Relaxed point defects in BaInLuO4 (Pnma)

Each is one defect in a periodic cell, named by the atoms that it adds and removes. Nearby atoms may have rearranged, and its site needn't be the most stable one. Unless it was free, the lattice is the bulk crystal's, which may come from another functional.

One interstitial H atom (Ba12HIn12Lu12O48, charge +1), loosely relaxed in r2SCAN+rVV10:
85
Lattice="0 -10.0368 0 -10.2242 0 0 0 0 -11.7686" pbc="T T T"
O -9.076 -7.526 -11.566
O -9.072 -4.183 -11.571
O -9.076 -0.839 -11.567
O -5.843 -7.527 -10.886
O -5.841 -4.183 -10.909
O -5.843 -0.839 -10.886
In -4.396 -9.201 -10.478
Lu -0.811 -7.524 -10.498
In -4.384 -5.848 -10.491
Lu -0.804 -4.182 -10.492
In -4.384 -2.517 -10.491
Lu -0.811 -0.841 -10.498
Ba -7.71 -9.202 -9.986
O -3.007 -7.525 -9.968
Ba -7.708 -5.85 -10.002
O -2.994 -4.182 -9.968
Ba -7.708 -2.517 -10.003
O -3.007 -0.839 -9.967
O -0.2 -9.201 -9.194
O -0.179 -5.86 -9.178
O -0.177 -2.503 -9.177
O -5.303 -9.201 -8.455
O -5.287 -5.83 -8.478
O -5.287 -2.536 -8.479
Ba -2.616 -9.201 -7.686
Ba -2.582 -5.855 -7.656
O -8.11 -4.182 -7.671
Ba -2.582 -2.51 -7.656
O -8.102 -7.558 -7.644
O -8.101 -0.806 -7.641
In -9.576 -9.201 -7.207
Lu -5.894 -7.459 -7.229
In -9.5 -5.856 -7.171
In -9.5 -2.508 -7.17
Lu -5.892 -0.907 -7.23
Lu -5.922 -4.183 -7.146
O -0.732 -4.183 -6.751
O -0.749 -7.534 -6.739
O -0.75 -0.83 -6.738
O -4.017 -7.574 -6.081
O -3.963 -4.183 -6.078
O -4.017 -0.793 -6.081
H -7.346 -9.207 -6.004
O -6.409 -9.201 -5.73
O -6.266 -5.864 -5.696
O -6.265 -2.5 -5.696
O -9.393 -9.202 -5.044
O -9.474 -5.855 -5.017
O -9.475 -2.51 -5.016
Lu -4.221 -9.202 -4.58
In -0.682 -7.521 -4.593
Lu -4.312 -5.856 -4.614
In -0.715 -4.182 -4.599
Lu -4.312 -2.511 -4.613
In -0.682 -0.844 -4.593
O -2.094 -9.201 -4.1
O -2.111 -5.868 -4.116
Ba -7.632 -4.182 -4.113
O -2.111 -2.496 -4.117
Ba -7.627 -7.474 -4
Ba -7.627 -0.891 -3.998
O -4.932 -7.547 -3.311
O -4.938 -4.184 -3.311
O -4.932 -0.82 -3.311
O -10.031 -7.532 -2.585
O -10.041 -4.183 -2.585
O -10.03 -0.833 -2.584
O -7.213 -9.202 -1.768
Ba -2.505 -7.524 -1.776
O -7.219 -5.859 -1.774
Ba -2.515 -4.182 -1.791
O -7.219 -2.507 -1.774
Ba -2.505 -0.841 -1.778
Lu -9.417 -9.2 -1.25
In -5.808 -7.532 -1.27
Lu -9.425 -5.851 -1.26
In -5.822 -4.183 -1.291
Lu -9.425 -2.514 -1.26
In -5.808 -0.834 -1.27
O -4.361 -9.202 -0.864
O -4.366 -5.858 -0.877
O -4.366 -2.507 -0.877
O -1.154 -9.201 -0.196
O -1.156 -5.851 -0.194
O -1.156 -2.513 -0.195

One interstitial H atom (Ba12HIn12Lu12O48, charge -1), loosely relaxed in r2SCAN+rVV10:
85
Lattice="0 -10.0368 0 -10.2242 0 0 0 0 -11.7686" pbc="T T T"
O -9.109 -7.528 -11.508
O -9.083 -4.174 -11.532
O -9.09 -0.848 -11.524
O -5.842 -4.175 -10.875
O -5.852 -0.833 -10.89
O -5.798 -7.504 -10.796
In -4.402 -9.196 -10.457
Lu -0.809 -7.529 -10.483
Lu -0.805 -4.183 -10.491
In -4.407 -2.501 -10.461
Lu -0.81 -0.837 -10.49
In -4.39 -5.838 -10.436
Ba -7.706 -9.194 -9.98
Ba -7.704 -5.849 -9.969
Ba -7.709 -2.507 -9.977
O -3.013 -0.833 -9.955
O -2.997 -7.524 -9.943
O -3.004 -4.173 -9.947
O -0.187 -9.206 -9.165
O -0.186 -5.852 -9.165
O -0.193 -2.51 -9.162
O -5.297 -2.509 -8.452
O -5.296 -9.205 -8.439
O -5.289 -5.849 -8.428
Ba -2.593 -9.2 -7.656
O -8.114 -7.532 -7.679
O -8.115 -4.186 -7.662
Ba -2.592 -2.514 -7.656
O -8.115 -0.843 -7.656
Ba -2.587 -5.862 -7.649
In -9.511 -9.202 -7.158
In -9.507 -5.863 -7.155
In -9.524 -2.517 -7.163
Lu -5.924 -7.528 -7.122
Lu -5.913 -4.184 -7.136
Lu -5.91 -0.836 -7.144
O -0.734 -7.531 -6.737
O -0.741 -4.198 -6.738
O -0.743 -0.834 -6.736
O -3.952 -7.53 -6.079
O -3.943 -4.194 -6.091
O -3.945 -0.827 -6.091
O -6.255 -9.198 -5.67
O -6.255 -5.862 -5.662
O -6.222 -2.519 -5.698
O -9.48 -9.2 -5.005
O -9.466 -5.871 -5.002
O -9.518 -2.526 -5.016
Lu -4.298 -9.204 -4.603
In -0.684 -7.532 -4.579
Lu -4.291 -5.852 -4.607
In -0.708 -4.194 -4.578
Lu -4.282 -2.511 -4.615
In -0.724 -0.84 -4.577
Ba -7.646 -0.881 -4.161
O -2.104 -9.19 -4.094
O -2.095 -5.867 -4.092
Ba -7.625 -4.177 -4.107
O -2.107 -2.52 -4.109
Ba -7.588 -7.551 -3.988
O -4.877 -7.521 -3.285
O -4.853 -4.171 -3.301
O -4.858 -0.852 -3.305
O -10.032 -7.529 -2.56
O -10.078 -4.179 -2.558
O -10.132 -0.861 -2.557
O -7.418 -9.745 -1.993
O -7.307 -5.462 -1.908
Ba -2.484 -7.526 -1.772
Ba -2.5 -4.174 -1.774
O -7.218 -2.539 -1.771
Ba -2.523 -0.831 -1.764
H -7.457 -7.664 -1.383
Lu -9.385 -9.229 -1.273
Lu -9.37 -5.846 -1.258
In -5.817 -4.129 -1.287
Lu -9.391 -2.504 -1.266
In -5.844 -0.872 -1.306
In -5.744 -7.458 -1.229
O -4.401 -9.18 -0.853
O -4.359 -5.839 -0.836
O -4.358 -2.501 -0.843
O -1.171 -9.208 -0.174
O -1.158 -5.848 -0.179
O -1.156 -2.511 -0.175

One interstitial H atom (Ba12HIn12Lu12O48, atomic moments summing to 0.7 μB), loosely relaxed in r2SCAN+rVV10:
85
Lattice="0 -10.0368 0 -10.2242 0 0 0 0 -11.7686" pbc="T T T"
O -9.08 -7.562 -11.596
O -9.08 -4.169 -11.548
O -9.127 -0.822 -11.541
O -5.849 -4.153 -10.871
O -5.861 -0.823 -10.896
O -5.788 -7.464 -10.805
In -4.398 -9.174 -10.468
Lu -0.812 -7.51 -10.476
Lu -0.809 -4.174 -10.485
Lu -0.833 -0.843 -10.458
In -4.373 -5.806 -10.408
In -4.402 -2.488 -10.44
Ba -7.711 -9.18 -9.99
Ba -7.704 -5.841 -9.978
Ba -7.718 -2.487 -9.97
O -2.982 -7.503 -9.937
O -2.995 -4.151 -9.927
O -3.023 -0.822 -9.939
O -0.184 -9.19 -9.178
O -0.174 -5.85 -9.178
O -0.192 -2.505 -9.165
O -5.299 -9.194 -8.452
O -5.289 -5.827 -8.424
O -5.307 -2.495 -8.446
Ba -2.597 -9.19 -7.656
O -8.111 -7.522 -7.676
O -8.115 -4.174 -7.673
Ba -2.579 -5.843 -7.635
Ba -2.592 -2.501 -7.64
O -8.116 -0.828 -7.65
In -9.511 -9.191 -7.164
In -9.498 -5.851 -7.162
In -9.515 -2.507 -7.165
Lu -5.917 -7.517 -7.145
Lu -5.925 -4.169 -7.134
Lu -5.912 -0.821 -7.149
O -0.728 -7.519 -6.742
O -0.728 -4.185 -6.742
O -0.737 -0.824 -6.744
O -3.955 -7.516 -6.083
O -3.957 -4.165 -6.079
O -3.959 -0.819 -6.073
O -6.263 -9.183 -5.667
O -6.264 -5.85 -5.66
O -6.253 -2.503 -5.679
O -9.482 -9.192 -5.003
O -9.458 -5.859 -5.004
O -9.497 -2.513 -5.015
Lu -4.3 -9.181 -4.605
In -0.699 -7.52 -4.59
Lu -4.288 -5.831 -4.616
In -0.698 -4.18 -4.589
Lu -4.303 -2.498 -4.608
In -0.733 -0.833 -4.595
Ba -7.655 -0.865 -4.169
O -2.106 -9.186 -4.085
Ba -7.599 -7.531 -4.055
O -2.09 -5.844 -4.102
Ba -7.62 -4.176 -4.073
O -2.113 -2.51 -4.116
O -4.85 -7.488 -3.304
O -4.896 -4.165 -3.284
O -4.922 -0.826 -3.293
O -10.053 -7.519 -2.568
O -10.041 -4.173 -2.568
O -10.13 -0.869 -2.57
O -7.478 -9.636 -1.894
Ba -2.517 -7.502 -1.786
O -7.245 -5.669 -1.796
Ba -2.486 -4.158 -1.791
O -7.214 -2.497 -1.766
Ba -2.538 -0.84 -1.781
H -7.126 -8.754 -1.542
Lu -9.593 -9.228 -1.257
Lu -9.409 -5.843 -1.257
In -5.811 -4.111 -1.264
Lu -9.412 -2.498 -1.25
In -5.778 -0.88 -1.278
In -5.737 -7.306 -1.229
O -4.384 -9.194 -0.853
O -4.314 -5.772 -0.808
O -4.343 -2.503 -0.83
O -1.236 -9.199 -0.164
O -1.147 -5.845 -0.183
O -1.161 -2.503 -0.175
